Relaxed structures: P-4m2 AlInAs2(100) [zincblende (110)] on Fd-3m Ge(100)

2 cells of AlInAs2(100) on 3 of Ge(100), with [010] along [011]; the film is strained by +1.8% and −3.4% in the plane and +0.1% along its normal. The learned potential PET-MAD placed the film on the substrate, for up to three pairs of terminations. DFT then relaxed up to 6 Å on each side of the interface, with the rest of the substrate held and the rest of the film rigid, and the same atoms of each slab alone.

The interface (12 Al, 24 As, 48 Ge, 6 H and 12 In atoms), relaxed in r2SCAN+rVV10:
102
Lattice="4.0008 0 0 0 12.0024 0 0 0 60.48" pbc="T T F"
H 1.194 2.016 6.627
H 2.812 2.007 6.632
H 1.194 6.016 6.627
H 2.812 6.008 6.632
H 1.194 10.017 6.627
H 2.812 10.009 6.632
Ge 0.005 2.009 7.571
Ge 0.005 6.01 7.571
Ge 0.005 10.011 7.571
Ge 0.003 0.008 8.949
Ge 0.003 4.009 8.949
Ge 0.003 8.01 8.949
Ge 2.004 0.005 10.358
Ge 2.004 4.005 10.358
Ge 2.004 8.006 10.358
Ge 2.001 2.004 11.779
Ge 2.001 6.005 11.779
Ge 2.001 10.006 11.779
Ge 0 2 13.196
Ge 0 6.001 13.196
Ge 0 10.002 13.196
Ge 0 0 14.61
Ge 0 4.001 14.61
Ge 0 8.002 14.61
Ge 2 0 16.024
Ge 2 4.001 16.024
Ge 2 8.002 16.024
Ge 2 2 17.439
Ge 2 6.001 17.439
Ge 2 10.002 17.439
Ge 0 2 18.854
Ge 0 6.001 18.854
Ge 0 10.002 18.854
Ge 0 0 20.268
Ge 0 4.001 20.268
Ge 0 8.002 20.268
Ge 2 0 21.683
Ge 2 4.001 21.683
Ge 2 8.002 21.683
Ge 2 2 23.097
Ge 2 6.001 23.097
Ge 2 10.002 23.097
Ge 3.987 1.934 24.535
Ge 0.019 6.013 24.511
Ge 0.001 9.989 24.508
Ge 3.995 3.983 25.87
Ge 0.173 8.018 25.951
Ge 3.85 11.925 25.997
Ge 1.991 4.051 27.276
Ge 2.212 8.003 27.407
Ge 1.815 11.866 27.464
Ge 1.888 2.017 28.568
Ge 1.971 5.951 28.783
Ge 2.53 9.979 29.031
In 3.92 6.595 30.536
In 3.844 11.855 30.701
As 1.845 1.62 30.924
As 1.881 8.425 30.933
As 3.91 4.858 32.597
Al 1.905 3.417 32.712
Al 1.918 9.435 33.132
As 3.917 10.783 33.078
In 3.918 6.288 34.834
As 1.915 2.172 34.877
In 3.916 0.522 34.976
As 1.917 7.933 35.028
Al 1.918 3.42 36.997
As 3.919 4.82 36.995
Al 1.918 9.422 36.997
As 3.919 10.822 36.995
In 3.916 0.416 39.068
As 1.917 2.082 39.069
In 3.916 6.417 39.068
As 1.917 8.083 39.069
Al 1.918 3.42 41.142
As 3.919 4.82 41.14
Al 1.918 9.422 41.142
As 3.919 10.822 41.14
In 3.916 0.416 43.212
As 1.917 2.082 43.214
In 3.916 6.417 43.212
As 1.917 8.083 43.214
Al 1.918 3.42 45.286
As 3.919 4.82 45.285
Al 1.918 9.422 45.286
As 3.919 10.822 45.285
In 3.916 0.416 47.357
As 1.917 2.082 47.359
In 3.916 6.417 47.357
As 1.917 8.083 47.359
Al 1.919 3.441 49.401
Al 1.919 9.442 49.401
As 3.92 4.855 49.463
As 3.92 10.856 49.463
As 1.924 2.058 51.441
As 1.924 8.059 51.441
In 3.925 0.388 51.635
In 3.925 6.389 51.635
Al 1.917 3.832 53.092
Al 1.917 9.834 53.092
As 3.92 4.951 53.864
As 3.92 10.952 53.864

The strained slab of P-4m2 AlInAs2(100) [zincblende (110)] alone (12 Al, 24 As and 12 In atoms), relaxed in r2SCAN+rVV10:
48
Lattice="4.0008 0 0 0 12.0024 0 0 0 38.4" pbc="T T F"
As 1.986 2.126 7.566
As 1.986 8.127 7.566
In 3.985 0.69 8.251
In 3.985 6.691 8.251
Al 1.99 3.249 9.751
As 3.991 4.656 9.832
Al 1.99 9.25 9.751
As 3.991 10.657 9.832
In 3.987 0.262 11.925
As 1.988 1.938 11.879
In 3.987 6.263 11.925
As 1.988 7.939 11.879
Al 1.984 3.247 13.967
As 3.985 4.647 13.966
Al 1.984 9.248 13.967
As 3.985 10.648 13.966
In 3.982 0.242 16.038
As 1.983 1.908 16.04
In 3.982 6.244 16.038
As 1.983 7.909 16.04
Al 1.984 3.247 18.112
As 3.985 4.647 18.11
Al 1.984 9.248 18.112
As 3.985 10.648 18.11
In 3.982 0.242 20.182
As 1.983 1.908 20.184
In 3.982 6.244 20.182
As 1.983 7.909 20.184
Al 1.984 3.247 22.257
As 3.985 4.647 22.255
Al 1.984 9.248 22.257
As 3.985 10.648 22.255
In 3.982 0.242 24.327
As 1.983 1.908 24.329
In 3.982 6.244 24.327
As 1.983 7.909 24.329
Al 1.985 3.267 26.372
As 3.986 4.681 26.433
Al 1.985 9.268 26.372
As 3.986 10.682 26.433
As 1.99 1.884 28.411
As 1.99 7.885 28.411
In 3.991 0.214 28.606
In 3.991 6.215 28.606
Al 1.983 3.659 30.062
Al 1.983 9.66 30.062
As 3.986 4.777 30.834
As 3.986 10.779 30.834

The interface (12 Al, 24 As, 48 Ge, 6 H and 12 In atoms), relaxed in r2SCAN+rVV10:
102
Lattice="4.0008 0 0 0 12.0024 0 0 0 60.48" pbc="T T F"
H 1.194 2.016 6.72
H 2.812 2.007 6.725
H 1.194 6.016 6.72
H 2.812 6.008 6.725
H 1.194 10.017 6.72
H 2.812 10.009 6.725
Ge 0.005 2.009 7.665
Ge 0.005 6.01 7.665
Ge 0.005 10.011 7.665
Ge 0.003 0.008 9.042
Ge 0.003 4.009 9.042
Ge 0.003 8.01 9.042
Ge 2.004 0.005 10.451
Ge 2.004 4.005 10.451
Ge 2.004 8.006 10.451
Ge 2.001 2.004 11.872
Ge 2.001 6.005 11.872
Ge 2.001 10.006 11.872
Ge 0 2 13.289
Ge 0 6.001 13.289
Ge 0 10.002 13.289
Ge 0 0 14.703
Ge 0 4.001 14.703
Ge 0 8.002 14.703
Ge 2 0 16.118
Ge 2 4.001 16.118
Ge 2 8.002 16.118
Ge 2 2 17.532
Ge 2 6.001 17.532
Ge 2 10.002 17.532
Ge 0 2 18.947
Ge 0 6.001 18.947
Ge 0 10.002 18.947
Ge 0 0 20.361
Ge 0 4.001 20.361
Ge 0 8.002 20.361
Ge 2 0 21.776
Ge 2 4.001 21.776
Ge 2 8.002 21.776
Ge 2 2 23.19
Ge 2 6.001 23.19
Ge 2 10.002 23.19
Ge 4 1.996 24.64
Ge 0.023 5.978 24.58
Ge 3.983 10.012 24.618
Ge 0.195 4.022 26.048
Ge 3.998 7.97 25.961
Ge 3.768 11.998 26.079
Ge 1.998 7.878 27.364
Ge 2.236 4.061 27.503
Ge 1.716 0.04 27.565
Ge 2.165 9.903 28.714
Ge 2.533 1.987 28.835
Ge 2.075 6.043 29.018
Al 3.493 7.356 30.783
As 1.502 8.912 30.85
As 1.26 3.086 30.878
Al 3.303 1.758 31.209
In 1.442 10.508 32.916
As 3.435 0.14 33.013
In 1.615 4.591 32.985
As 3.605 6.236 32.98
As 1.505 2.949 35.025
As 1.509 8.959 35.028
Al 3.499 1.536 35.05
Al 3.516 7.559 35.051
As 3.526 0.198 37.115
In 1.525 4.534 37.113
As 3.526 6.199 37.115
In 1.525 10.535 37.113
Al 3.528 1.537 39.187
As 1.528 2.937 39.186
Al 3.528 7.538 39.187
As 1.528 8.938 39.186
As 3.526 0.198 41.26
In 1.525 4.534 41.258
As 3.526 6.199 41.26
In 1.525 10.535 41.258
Al 3.528 1.537 43.332
As 1.528 2.937 43.331
Al 3.528 7.538 43.332
As 1.528 8.938 43.331
As 3.526 0.198 45.404
In 1.525 4.534 45.403
As 3.526 6.199 45.404
In 1.525 10.535 45.403
Al 3.528 1.537 47.477
As 1.528 2.937 47.475
Al 3.528 7.538 47.477
As 1.528 8.938 47.475
In 1.53 4.552 49.516
In 1.53 10.553 49.516
As 3.531 0.227 49.564
As 3.531 6.229 49.564
As 1.534 2.945 51.61
As 1.534 8.946 51.61
Al 3.535 1.538 51.692
Al 3.535 7.539 51.692
In 1.529 4.98 53.191
In 1.529 10.982 53.191
As 3.53 0.415 53.877
As 3.53 6.416 53.877

The strained slab of P-4m2 AlInAs2(100) [zincblende (110)] alone (12 Al, 24 As and 12 In atoms), relaxed in r2SCAN+rVV10:
48
Lattice="4.0008 0 0 0 12.0024 0 0 0 38.4" pbc="T T F"
As 1.612 3.057 7.544
As 1.612 9.059 7.544
Al 3.613 1.938 8.337
Al 3.613 7.94 8.337
In 1.613 4.483 9.782
In 1.613 10.484 9.782
As 3.614 0.147 9.98
As 3.614 6.149 9.979
Al 3.612 1.534 12.029
As 1.612 2.956 11.956
Al 3.612 7.535 12.029
As 1.611 8.957 11.956
As 3.61 0.177 14.072
In 1.609 4.513 14.07
As 3.61 6.179 14.072
In 1.609 10.514 14.07
Al 3.612 1.516 16.144
As 1.612 2.916 16.142
Al 3.612 7.517 16.144
As 1.612 8.917 16.142
As 3.61 0.177 18.216
In 1.609 4.513 18.215
As 3.61 6.179 18.216
In 1.609 10.514 18.215
Al 3.612 1.516 20.289
As 1.612 2.916 20.287
Al 3.612 7.517 20.289
As 1.612 8.917 20.287
As 3.61 0.177 22.361
In 1.609 4.513 22.359
As 3.61 6.179 22.361
In 1.609 10.514 22.359
Al 3.612 1.516 24.433
As 1.612 2.916 24.432
Al 3.612 7.517 24.433
As 1.612 8.917 24.432
As 3.615 0.207 26.521
In 1.614 4.531 26.473
As 3.615 6.208 26.521
In 1.614 10.533 26.473
Al 3.619 1.517 28.648
As 1.618 2.925 28.567
Al 3.619 7.519 28.648
As 1.618 8.926 28.567
In 1.613 4.96 30.148
In 1.613 10.961 30.148
As 3.615 0.394 30.833
As 3.615 6.395 30.833
